Relaxed structures from a DFT study of SiH2Cl2 adsorbed on a free monolayer of MoS2, with one top S in 16 missing

They can include metastable forms and reference structures, such as a clean host or a free molecule. Learned potentials proposed many of the starting structures, and made any amorphous part.

A slab (Cl2H2Mo16S31Si), relaxed in r2SCAN+rVV10 with the first atom held:
52
Lattice="12.6927 0 0 -6.3464 10.9922 0 0 0 24" pbc="T T F"
S 1.587 0.916 5.052
S 4.766 6.422 5.048
S 7.895 6.422 5.047
S -3.195 9.201 5.049
S 6.331 9.177 4.996
S 4.748 0.935 5.101
S 7.915 0.935 5.102
S 11.075 0.916 5.053
S -0.015 3.678 5.078
S 3.167 3.674 5.091
S 6.331 3.675 5.1
S 9.496 3.673 5.091
S -1.602 6.428 5.075
S 1.573 6.429 5.076
S -0.014 9.188 5.09
S 3.165 9.2 5.05
Mo -0.015 1.817 6.609
Mo 3.153 1.837 6.645
Mo 9.51 1.837 6.646
Mo -1.607 4.594 6.634
Mo 1.576 4.594 6.634
Mo 4.752 4.607 6.644
Mo 7.911 4.605 6.643
Mo -0.015 7.35 6.633
Mo -3.215 7.362 6.602
Mo 3.186 7.36 6.605
Mo 6.33 7.4 6.562
Mo -4.825 10.065 6.566
Mo -1.613 10.094 6.643
Mo 1.584 10.093 6.644
Mo 4.794 10.064 6.566
Mo 6.332 1.848 6.66
S 1.525 0.858 8.163
S 4.734 0.925 8.209
S 7.929 0.925 8.21
S 11.139 0.857 8.163
S -0.015 3.658 8.174
S 3.155 3.683 8.198
S 6.331 3.693 8.209
S 9.508 3.683 8.199
S -1.623 6.441 8.172
S 1.592 6.441 8.172
S 4.785 6.506 8.159
S 7.878 6.506 8.151
S -3.275 9.173 8.159
S -0.015 9.172 8.197
S 3.245 9.171 8.162
Cl 6.423 9.023 10.613
H -3.857 7.511 11.028
Cl 6.571 5.787 11.478
Si 7.493 7.604 11.627
H 7.528 7.984 13.049

A slab (Cl2H2Mo16S31Si), relaxed in r2SCAN+rVV10 with the first atom held:
52
Lattice="12.6927 0 0 -6.3464 10.9922 0 0 0 24" pbc="T T F"
S 1.587 0.916 5.052
S 6.33 9.175 5.002
S 4.75 0.935 5.106
S 7.915 0.934 5.109
S 11.075 0.915 5.057
S -0.015 3.679 5.082
S 3.168 3.675 5.097
S 6.332 3.675 5.107
S 9.495 3.674 5.097
S -1.603 6.429 5.083
S 1.573 6.429 5.084
S 4.767 6.423 5.057
S 7.895 6.422 5.056
S -3.194 9.198 5.055
S -0.013 9.187 5.097
S 3.165 9.198 5.058
Mo -0.015 1.816 6.612
Mo 3.152 1.837 6.649
Mo -1.606 4.594 6.64
Mo 1.576 4.593 6.64
Mo 7.911 4.606 6.65
Mo -0.016 7.349 6.64
Mo -3.216 7.359 6.613
Mo 3.186 7.36 6.614
Mo 6.331 7.4 6.572
Mo -4.824 10.065 6.568
Mo -1.612 10.093 6.649
Mo 4.794 10.064 6.572
Mo 6.332 1.848 6.667
Mo 9.51 1.837 6.651
Mo 4.752 4.606 6.651
Mo 1.585 10.093 6.652
S 1.525 0.858 8.165
S 4.733 0.925 8.215
S 7.93 0.926 8.216
S 11.139 0.859 8.168
S -0.015 3.657 8.178
S 3.155 3.681 8.203
S 6.332 3.694 8.215
S 9.508 3.683 8.204
S -1.623 6.44 8.18
S 1.591 6.439 8.179
S 4.786 6.505 8.168
S 7.877 6.504 8.166
S -3.275 9.173 8.161
S -0.016 9.172 8.204
S 3.247 9.172 8.169
Cl 6.393 9.118 10.65
H -3.776 10.429 11.067
Cl -3.45 7.611 11.568
Si -4.545 9.332 11.679
H -4.869 9.582 13.093

A slab (Cl2H2Mo16S31Si), relaxed in r2SCAN+rVV10 with the first atom held:
52
Lattice="12.6927 0 0 -6.3464 10.9922 0 0 0 24" pbc="T T F"
S 1.587 0.916 5.052
S 6.332 9.176 5.004
S 4.753 0.938 5.105
S 7.917 0.936 5.109
S 11.076 0.916 5.058
S -0.013 3.68 5.082
S 3.171 3.678 5.097
S 6.335 3.678 5.109
S 9.497 3.676 5.098
S -1.601 6.431 5.083
S 1.577 6.431 5.084
S 4.771 6.425 5.06
S 7.897 6.424 5.058
S -3.191 9.199 5.053
S -0.009 9.188 5.096
S 3.168 9.2 5.06
Mo -0.013 1.818 6.611
Mo 3.154 1.838 6.647
Mo -1.604 4.596 6.64
Mo 1.579 4.595 6.64
Mo -3.213 7.361 6.612
Mo -0.013 7.351 6.64
Mo 3.189 7.361 6.616
Mo 6.335 7.402 6.575
Mo -4.822 10.067 6.567
Mo -1.609 10.096 6.646
Mo 4.796 10.066 6.574
Mo 9.513 1.839 6.652
Mo 6.334 1.85 6.667
Mo 4.755 4.608 6.653
Mo 7.914 4.609 6.652
Mo 1.587 10.094 6.653
S 1.527 0.86 8.164
S 4.734 0.927 8.213
S 7.931 0.927 8.216
S 11.141 0.861 8.169
S -0.013 3.658 8.179
S 3.156 3.682 8.203
S 6.335 3.695 8.217
S 9.512 3.684 8.205
S -1.619 6.442 8.18
S 1.593 6.441 8.18
S 4.788 6.507 8.171
S 7.882 6.507 8.17
S -3.271 9.178 8.155
S -0.014 9.174 8.204
S 3.249 9.174 8.171
Cl 6.676 9.168 10.698
H -3.61 10.727 10.934
Cl -2.998 7.988 11.573
Si -4.25 9.6 11.636
H -4.544 9.899 13.047

A slab (Cl2H2Mo16S31Si), relaxed in r2SCAN+rVV10 with the first atom held:
52
Lattice="12.6927 0 0 -6.3464 10.9922 0 0 0 24" pbc="T T F"
S 1.587 0.916 5.052
S 11.078 0.914 5.049
S 7.896 6.425 5.05
S 6.333 9.177 5.001
S 4.749 0.935 5.099
S 7.914 0.934 5.097
S -0.013 3.679 5.074
S 3.169 3.675 5.089
S 6.332 3.677 5.098
S 9.496 3.676 5.086
S -1.602 6.432 5.074
S 1.575 6.43 5.075
S 4.769 6.424 5.051
S -3.195 9.2 5.051
S -0.015 9.188 5.088
S 3.167 9.199 5.05
Mo -0.015 1.818 6.606
Mo 3.154 1.838 6.643
Mo 9.511 1.838 6.638
Mo -1.604 4.595 6.629
Mo 1.578 4.595 6.632
Mo 4.753 4.607 6.643
Mo 7.912 4.607 6.642
Mo -3.214 7.361 6.605
Mo -0.014 7.351 6.632
Mo 3.187 7.361 6.606
Mo 6.333 7.4 6.568
Mo -4.822 10.066 6.569
Mo -1.612 10.094 6.643
Mo 1.585 10.093 6.641
Mo 4.794 10.065 6.568
Mo 6.332 1.849 6.658
S 1.526 0.862 8.161
S 4.735 0.927 8.207
S 7.932 0.926 8.202
S 11.136 0.863 8.16
S -0.015 3.66 8.171
S 3.156 3.683 8.197
S 6.333 3.693 8.206
S 9.511 3.682 8.19
S -1.62 6.439 8.171
S 1.592 6.44 8.171
S 4.785 6.504 8.162
S 7.881 6.505 8.16
S -3.272 9.173 8.161
S -0.014 9.173 8.196
S 3.244 9.173 8.161
H 9.247 2.045 10.937
Cl 8.127 4.644 11.448
Cl 6.438 1.753 11.474
Si 8.241 2.642 11.834
H 8.572 2.463 13.258
